Relaxed structures from a DFT study of Sb on Si's site next to interstitial F in SiGe (F-43m)

They can include metastable forms and reference structures, such as a clean host or a free molecule. Learned potentials proposed many of the starting structures, and made any amorphous part.

A periodic cell (FGe128SbSi127), relaxed in r2SCAN:
257
Lattice="-11.0934 11.0934 11.0934 11.0934 -11.0934 11.0934 11.0934 11.0934 -11.0934" pbc="T T T"
Ge 8.32 8.323 -8.321
Ge 13.864 8.319 -8.315
Ge 11.096 11.079 -8.334
Si 9.705 12.458 -6.956
Si 9.707 6.938 -6.936
Si 15.239 6.928 -6.92
Si 6.933 9.707 -6.932
Si 12.478 9.704 -6.932
Ge 8.319 5.556 -5.553
Ge 13.857 5.546 -5.536
Ge 5.556 8.323 -5.535
Ge 11.092 8.32 -5.545
Ge 8.321 11.091 -5.548
Si 4.158 4.163 -4.159
Si 9.704 4.172 -4.17
Si 15.251 4.161 -4.157
Si 6.938 6.936 -4.155
Si 12.473 6.934 -4.153
Si 9.705 9.705 -4.159
Si 6.928 12.476 -4.164
Si 4.159 15.255 -4.158
Ge 8.315 2.793 -2.79
Ge 13.867 2.777 -2.769
Ge 19.413 2.767 -2.764
Ge 11.09 5.547 -2.77
Ge 5.545 5.551 -2.773
Ge 2.776 8.322 -2.769
Ge 8.322 8.32 -2.769
Ge 13.859 8.319 -2.764
Ge 5.541 11.09 -2.777
Ge 11.095 11.089 -2.774
Ge 8.319 13.856 -2.773
Si 4.146 1.4 -1.392
Si 9.711 1.438 -1.396
Si 15.27 1.404 -1.386
Si 20.8 1.383 -1.382
Si 6.93 4.166 -1.387
Si 12.484 4.167 -1.383
Si 4.161 6.937 -1.385
Si 9.707 6.933 -1.385
Si 6.929 9.707 -1.389
Si 12.476 9.705 -1.38
Si 4.146 12.468 -1.391
Si 9.706 12.471 -1.387
Si 6.904 15.222 -1.391
Ge 2.771 0.005 -0.001
Ge 13.893 0.037 0.013
Ge 19.414 -0.001 0.003
Ge 8.297 0.12 -0.011
Ge -0.002 2.775 0.001
Ge 5.527 2.792 -0.003
Ge 11.109 2.784 0.009
Ge 16.649 2.784 0.003
Ge 8.323 5.546 -0.001
Ge 2.765 5.556 -0.001
Ge 13.87 5.551 0.002
Ge 5.548 8.32 0.001
Ge 11.09 8.319 0.002
Ge 2.766 11.087 0.001
Ge 8.315 11.09 0
Ge 5.522 13.846 0.005
Ge -0.001 13.867 0
Ge 2.769 16.636 0.001
Si 4.15 -1.381 1.393
Si 15.258 -1.383 1.391
Si 1.385 1.387 1.384
Si 6.913 1.438 1.401
Si 12.449 1.361 1.408
Si 18.027 1.388 1.387
Si 4.149 4.173 1.383
Si 9.707 4.161 1.39
Si 15.246 4.154 1.388
Si 1.383 6.94 1.385
Si 6.94 6.934 1.381
Si 12.476 6.933 1.386
Si 4.16 9.707 1.385
Si 9.703 9.706 1.385
Si 1.38 12.474 1.387
Si 6.93 12.476 1.389
Si 4.142 15.241 1.392
Si -1.385 15.258 1.383
Si 1.387 18.027 1.388
Ge 11.001 -0.08 2.693
Ge 13.893 -2.761 2.811
Ge 5.554 0.001 2.774
Ge 16.642 0.004 2.778
Ge -2.773 2.772 2.771
Ge 2.777 2.771 2.769
Ge 8.327 2.783 2.791
Ge 13.854 2.763 2.768
Ge 0.002 5.546 2.769
Ge 5.558 5.545 2.762
Ge 11.094 5.546 2.776
Ge 16.634 5.543 2.77
Ge 2.775 8.321 2.771
Ge 8.322 8.319 2.773
Ge 13.859 8.321 2.767
Ge -0.005 11.091 2.773
Ge 5.544 11.091 2.777
Ge 11.088 11.092 2.771
Ge 8.313 13.847 2.798
Ge 2.761 13.857 2.776
Ge 0 16.641 2.774
Ge 5.514 16.619 2.791
Ge 8.297 -2.785 2.893
Si 12.449 -1.365 4.135
Si 9.723 1.364 4.137
Si 4.18 6.936 4.141
Si 15.239 6.929 4.148
Si -1.386 12.493 4.149
Si 9.711 -4.169 4.212
Si 15.27 -4.159 4.178
Si 6.913 -1.372 4.211
Si 4.164 1.385 4.159
Si 15.245 1.387 4.16
Si 1.39 4.156 4.151
Si 6.938 4.168 4.165
Si 12.478 4.154 4.161
Si 18.022 4.156 4.157
Si -1.387 6.933 4.152
Si 9.708 6.934 4.161
Si 1.39 9.709 4.157
Si 6.939 9.707 4.158
Si 12.473 9.707 4.155
Si 4.158 12.48 4.163
Si 9.708 12.469 4.174
Si 6.924 15.249 4.17
Si 1.384 15.253 4.163
Ge 2.777 -0.005 5.544
Ge 13.854 -0.006 5.536
Ge 0.006 2.738 5.511
Ge 5.554 2.771 5.545
Ge 11.085 2.764 5.537
Ge 16.635 2.773 5.547
Ge -2.774 5.547 5.536
Ge 2.805 5.54 5.516
Ge 13.862 5.544 5.546
Ge 0.001 8.319 5.537
Ge 5.556 8.319 5.54
Ge 11.092 8.32 5.547
Ge -2.78 11.118 5.527
Ge 2.772 11.094 5.549
Ge -0.002 13.869 5.549
Ge 8.315 -5.564 5.567
Ge 13.867 -5.543 5.551
Ge 5.527 -2.777 5.566
Ge 11.109 -2.765 5.558
Ge 8.327 0.017 5.557
Ge 8.323 5.551 5.551
Ge 8.32 11.086 5.556
Ge 5.544 13.861 5.555
Si 9.704 -6.943 6.946
Si 6.93 -4.161 6.939
Si 12.484 -4.157 6.941
Si 4.149 -1.39 6.946
Si 9.707 -1.384 6.935
Si 15.246 -1.385 6.927
Si 1.39 1.377 6.93
Si 6.938 1.392 6.941
Si 12.478 1.387 6.927
Si -1.398 4.105 6.879
Si 4.17 4.157 6.93
Si 9.708 4.155 6.929
Si -4.189 6.929 6.902
Si 1.432 6.938 6.887
Si 6.938 6.936 6.935
Si 12.478 6.932 6.932
Si -1.375 9.742 6.899
Si 4.172 9.708 6.922
Si 9.708 9.703 6.939
Si -4.169 12.49 6.929
Si 1.386 12.482 6.938
Si 6.934 12.476 6.938
Ge 0.134 5.395 8.168
Ge -2.884 8.441 8.214
Ge 13.857 -8.31 8.32
Ge 5.545 -5.547 8.325
Ge 11.09 -5.544 8.321
Ge 8.323 -2.775 8.32
Ge 5.558 -0.011 8.319
Ge 11.094 0.002 8.32
Ge 2.805 2.742 8.313
Ge 8.322 2.778 8.324
Ge 13.862 2.772 8.317
Ge 5.555 5.544 8.318
Ge 11.092 5.542 8.316
Ge -5.555 5.555 8.328
Ge 2.797 8.316 8.308
Ge 8.322 8.32 8.325
Ge 13.862 8.321 8.317
Ge -5.58 11.111 8.299
Ge -0.005 11.105 8.333
Ge 5.548 11.093 8.323
Si 6.938 -6.928 9.709
Si 12.473 -6.926 9.708
Si 4.161 -4.158 9.71
Si 9.707 -4.159 9.707
Si 6.94 -1.392 9.708
Si 12.476 -1.388 9.706
Si 4.18 1.367 9.709
Si 9.708 1.387 9.707
Si 1.432 4.114 9.711
Si 6.938 4.161 9.71
Si 12.478 4.159 9.705
Si -6.942 6.943 9.717
Sb -1.327 6.907 9.68
Si 4.174 6.932 9.706
Si 9.708 6.93 9.703
Si -9.707 9.708 9.707
Si 1.459 9.75 9.685
Si 6.935 9.707 9.709
Si -4.199 9.783 9.726
Ge 8.322 -5.542 11.094
Ge 5.548 -2.772 11.094
Ge 11.09 -2.771 11.093
Ge 2.775 -0.003 11.094
Ge 8.322 0 11.092
Ge 0.001 2.763 11.092
Ge 5.556 2.767 11.092
Ge 2.797 5.534 11.09
Ge 8.322 5.551 11.094
Ge -5.56 8.329 11.103
Ge 5.55 8.324 11.098
Ge 11.095 8.315 11.088
Ge -2.884 5.44 11.215
Ge 0.202 8.428 11.201
F -2.589 8.492 11.265
Si -1.571 9.576 12.349
Si 9.705 -6.933 12.479
Si 6.929 -4.163 12.48
Si 4.16 -1.388 12.481
Si 9.703 -1.388 12.479
Si 1.39 1.383 12.483
Si 6.939 1.385 12.48
Si -1.375 4.125 12.516
Si 4.172 4.148 12.481
Si 1.459 6.911 12.523
Si 6.935 6.935 12.481
Si 9.707 9.698 12.472
Si -4.199 6.952 12.556
Ge 8.315 -2.773 13.864
Ge 5.544 0.003 13.865
Ge 2.772 2.776 13.868
Ge 8.32 2.782 13.86
Ge 5.548 5.55 13.866
Ge -0.005 5.56 13.878
Si 6.93 -1.384 15.25
Si 6.934 4.165 15.25
Si 4.158 1.389 15.253
Si 1.386 4.164 15.256
Ge 5.522 -2.768 16.62
Ge 2.761 0.003 16.631
Ge -0.002 2.775 16.643
Ge 5.544 2.782 16.635
Si 4.142 -1.382 18.015
Si 1.384 1.389 18.027
Ge 0 0.001 19.415
